Relaxed structures: R-3m CuInO2(11-20) on P63/mmc MoSe2(0001)

2 cells of CuInO2(11-20) on 7 of MoSe2(0001), with [1-100] along [1-100]; the film is strained by +4.4% and −3.8% in the plane and −0.2% along its normal. The learned potential PET-MAD placed the film on the substrate, for up to three pairs of terminations. DFT then relaxed up to 6 Å on each side of the interface, with the rest of the substrate held and the rest of the film rigid, and the same atoms of each slab alone.

The interface (28 Cu, 28 In, 28 Mo, 56 O and 56 Se atoms), relaxed in r2SCAN+rVV10:
196
Lattice="0 5.733 0 -11.5849 -2.8665 0 0 0 60.48" pbc="T T F"
Se -9.925 -1.911 6.772
Se -11.58 0.955 6.772
Se -8.27 0.955 6.772
Se -4.96 0.955 6.772
Se -1.65 0.955 6.772
Se -6.615 3.822 6.772
Se -3.305 3.822 6.772
Mo -11.582 -0.956 8.426
Mo -8.272 -0.956 8.426
Mo -4.962 -0.956 8.426
Mo -9.927 1.91 8.426
Mo -6.617 1.91 8.426
Mo -3.307 1.91 8.426
Mo -1.652 4.777 8.426
Se -9.928 -1.912 10.075
Se -11.583 0.954 10.075
Se -8.273 0.954 10.075
Se -4.963 0.954 10.075
Se -1.653 0.954 10.075
Se -6.617 3.821 10.075
Se -3.308 3.821 10.075
Se -8.275 -0.956 13.36
Se -4.965 -0.956 13.36
Se -9.93 1.911 13.36
Se -6.62 1.911 13.36
Se -3.31 1.911 13.36
Se 0 1.911 13.36
Se -1.655 4.777 13.36
Mo -9.93 -1.911 15.019
Mo -8.275 0.955 15.019
Mo -4.965 0.956 15.019
Mo -1.655 0.956 15.019
Mo -6.62 3.822 15.019
Mo -3.31 3.822 15.019
Mo 0 3.822 15.019
Se -8.275 -0.956 16.679
Se -4.965 -0.956 16.679
Se -9.93 1.911 16.679
Se -6.62 1.911 16.679
Se -3.31 1.911 16.679
Se 0 1.911 16.679
Se -1.655 4.777 16.679
Se -9.93 -1.911 19.923
Se -8.275 0.955 19.923
Se -4.965 0.956 19.923
Se -1.655 0.956 19.923
Se -6.62 3.822 19.923
Se -3.31 3.822 19.923
Se 0 3.822 19.923
Mo -8.275 -0.956 21.582
Mo -4.965 -0.956 21.582
Mo -9.93 1.911 21.582
Mo -6.62 1.911 21.582
Mo -3.31 1.911 21.582
Mo 0 1.911 21.582
Mo -1.655 4.777 21.582
Se -9.93 -1.911 23.241
Se -8.275 0.955 23.241
Se -4.965 0.956 23.241
Se -1.655 0.956 23.241
Se -6.62 3.822 23.241
Se -3.31 3.822 23.241
Se 0 3.822 23.241
Se -11.558 -0.964 26.543
Se -8.243 -0.975 26.501
Se -4.909 -0.967 26.528
Se -9.909 1.889 26.513
Se -6.582 1.899 26.491
Se -3.264 1.911 26.532
Se -1.616 4.763 26.558
Mo -9.886 -1.938 28.167
Mo -11.535 0.946 28.211
Mo -8.234 0.944 28.156
Mo -1.626 0.948 28.202
Mo -4.937 0.964 28.168
Mo -6.587 3.803 28.153
Mo -3.272 3.803 28.211
Se -8.232 -0.973 29.82
Se -4.958 -0.944 29.83
Se -9.852 1.893 29.832
Se -6.599 1.909 29.819
Se -11.524 -0.991 29.853
Se -3.3 1.895 29.851
Se -1.611 4.771 29.874
In -6.381 -1.048 32.507
In -0.605 0.385 32.514
O -7.494 0.699 32.517
O -11.077 1.5 32.539
O -1.708 2.145 32.523
O -5.297 2.918 32.499
Cu -9.284 1.09 32.56
Cu -3.505 2.533 32.563
In -6.393 1.819 33.991
In -0.601 3.252 33.997
Cu -9.283 -1.757 34.132
O -11.084 -1.505 34.078
Cu -3.493 -0.328 34.144
O -5.292 -0.073 34.077
O -7.483 3.714 34.077
O -1.694 5.149 34.089
In -6.385 -1.047 35.703
In -0.588 0.387 35.705
O -7.454 0.877 35.687
Cu -9.281 1.1 35.67
O -11.107 1.328 35.689
O -1.663 2.31 35.69
Cu -3.49 2.536 35.667
O -5.317 2.762 35.682
Cu -9.279 -1.756 37.324
O -11.104 -1.546 37.325
Cu -3.487 -0.323 37.324
O -5.311 -0.113 37.325
In -6.382 1.82 37.325
In -0.59 3.253 37.325
O -7.455 3.754 37.325
O -1.663 5.187 37.325
In -6.382 -1.047 38.971
In -0.59 0.387 38.971
O -7.455 0.887 38.971
Cu -9.279 1.11 38.969
O -11.104 1.321 38.971
O -1.663 2.32 38.971
Cu -3.487 2.543 38.969
O -5.311 2.754 38.971
Cu -9.279 -1.756 40.615
O -11.104 -1.546 40.616
Cu -3.487 -0.323 40.615
O -5.311 -0.113 40.616
In -6.382 1.82 40.616
In -0.59 3.253 40.616
O -7.455 3.754 40.617
O -1.663 5.187 40.617
In -6.382 -1.047 42.262
In -0.59 0.387 42.262
O -7.455 0.887 42.262
Cu -9.279 1.11 42.261
O -11.104 1.321 42.262
O -1.663 2.32 42.262
Cu -3.487 2.543 42.261
O -5.311 2.754 42.262
Cu -9.279 -1.756 43.906
O -11.104 -1.546 43.907
Cu -3.487 -0.323 43.906
O -5.311 -0.113 43.907
In -6.382 1.82 43.907
In -0.59 3.253 43.907
O -7.455 3.754 43.908
O -1.663 5.187 43.908
In -6.382 -1.047 45.553
In -0.59 0.387 45.553
O -7.455 0.887 45.553
Cu -9.279 1.11 45.552
O -11.104 1.321 45.553
O -1.663 2.32 45.553
Cu -3.487 2.543 45.552
O -5.311 2.754 45.553
Cu -9.279 -1.756 47.198
O -11.104 -1.546 47.199
Cu -3.487 -0.323 47.198
O -5.311 -0.113 47.199
In -6.382 1.82 47.199
In -0.59 3.253 47.199
O -7.455 3.754 47.199
O -1.663 5.187 47.199
In -6.382 -1.047 48.844
In -0.59 0.387 48.844
O -7.455 0.887 48.845
Cu -9.279 1.11 48.843
O -11.104 1.321 48.844
O -1.663 2.32 48.845
Cu -3.487 2.543 48.843
O -5.311 2.754 48.844
Cu -9.28 -1.765 50.495
O -11.106 -1.539 50.481
Cu -3.488 -0.332 50.495
O -5.314 -0.106 50.481
In -6.382 1.82 50.456
In -0.59 3.253 50.456
O -7.454 3.744 50.482
O -1.661 5.177 50.482
Cu -9.28 1.107 51.98
Cu -3.488 2.541 51.98
O -7.481 0.834 52.059
O -11.08 1.376 52.059
O -1.689 2.267 52.059
O -5.288 2.809 52.059
In -6.386 -1.046 52.2
In -0.594 0.387 52.2
Cu -9.284 -1.763 53.589
Cu -3.491 -0.33 53.589
In -6.383 1.821 53.622
In -0.591 3.254 53.622
O -11.085 -1.348 53.695
O -5.292 0.085 53.695
O -7.485 3.551 53.691
O -1.692 4.985 53.691

The strained slab of R-3m CuInO2(11-20) alone (28 Cu, 28 In and 56 O atoms), relaxed in r2SCAN+rVV10:
112
Lattice="0 5.733 0 -11.5849 -2.8665 0 0 0 34.56" pbc="T T F"
O -7.446 0.696 6.657
O -11.05 1.528 6.657
O -1.653 2.129 6.657
O -5.258 2.961 6.657
In -6.351 -1.038 6.755
In -0.559 0.395 6.755
Cu -9.248 1.111 6.758
Cu -3.456 2.545 6.758
In -6.351 1.828 8.166
In -0.558 3.261 8.166
O -11.045 -1.485 8.294
O -5.253 -0.051 8.294
O -7.447 3.708 8.295
O -1.654 5.141 8.295
Cu -9.246 -1.754 8.355
Cu -3.453 -0.32 8.355
In -6.349 -1.038 9.912
In -0.556 0.395 9.912
O -7.417 0.886 9.869
Cu -9.246 1.11 9.852
O -11.075 1.337 9.868
O -1.624 2.319 9.869
Cu -3.453 2.543 9.852
O -5.282 2.77 9.868
Cu -9.245 -1.748 11.518
O -11.069 -1.538 11.519
Cu -3.452 -0.315 11.518
O -5.277 -0.105 11.519
In -6.348 1.828 11.519
In -0.556 3.261 11.519
O -7.421 3.762 11.519
O -1.629 5.195 11.519
In -6.348 -1.039 13.164
In -0.556 0.395 13.164
O -7.421 0.895 13.165
Cu -9.245 1.118 13.163
O -11.069 1.329 13.165
O -1.629 2.328 13.165
Cu -3.452 2.551 13.163
O -5.277 2.762 13.165
Cu -9.245 -1.748 14.809
O -11.069 -1.538 14.81
Cu -3.452 -0.315 14.809
O -5.277 -0.105 14.81
In -6.348 1.828 14.81
In -0.556 3.261 14.81
O -7.421 3.762 14.81
O -1.629 5.195 14.81
In -6.348 -1.039 16.456
In -0.556 0.395 16.456
O -7.421 0.895 16.456
Cu -9.245 1.118 16.454
O -11.069 1.329 16.456
O -1.629 2.328 16.456
Cu -3.452 2.551 16.454
O -5.277 2.762 16.456
Cu -9.245 -1.748 18.1
O -11.069 -1.538 18.101
Cu -3.452 -0.315 18.1
O -5.277 -0.105 18.101
In -6.348 1.828 18.101
In -0.556 3.261 18.101
O -7.421 3.762 18.102
O -1.629 5.195 18.102
In -6.348 -1.039 19.747
In -0.556 0.395 19.747
O -7.421 0.895 19.747
Cu -9.245 1.118 19.746
O -11.069 1.329 19.747
O -1.629 2.328 19.747
Cu -3.452 2.551 19.746
O -5.277 2.762 19.747
Cu -9.245 -1.748 21.391
O -11.069 -1.538 21.392
Cu -3.452 -0.315 21.391
O -5.277 -0.105 21.392
In -6.348 1.828 21.392
In -0.556 3.261 21.392
O -7.421 3.762 21.393
O -1.629 5.195 21.393
In -6.348 -1.039 23.038
In -0.556 0.395 23.038
O -7.421 0.895 23.038
Cu -9.245 1.118 23.037
O -11.069 1.329 23.038
O -1.629 2.328 23.038
Cu -3.452 2.551 23.037
O -5.277 2.762 23.038
Cu -9.246 -1.757 24.689
O -11.072 -1.531 24.675
Cu -3.453 -0.324 24.689
O -5.279 -0.098 24.675
In -6.348 1.828 24.65
In -0.555 3.261 24.65
O -7.419 3.752 24.676
O -1.627 5.186 24.676
Cu -9.246 1.116 26.174
Cu -3.453 2.549 26.174
O -7.447 0.842 26.253
O -11.046 1.384 26.253
O -1.655 2.275 26.253
O -5.253 2.817 26.253
In -6.352 -1.038 26.393
In -0.559 0.395 26.393
Cu -9.249 -1.755 27.782
Cu -3.457 -0.322 27.782
In -6.349 1.829 27.816
In -0.556 3.262 27.816
O -11.051 -1.34 27.889
O -5.258 0.093 27.889
O -7.45 3.559 27.885
O -1.658 4.993 27.885
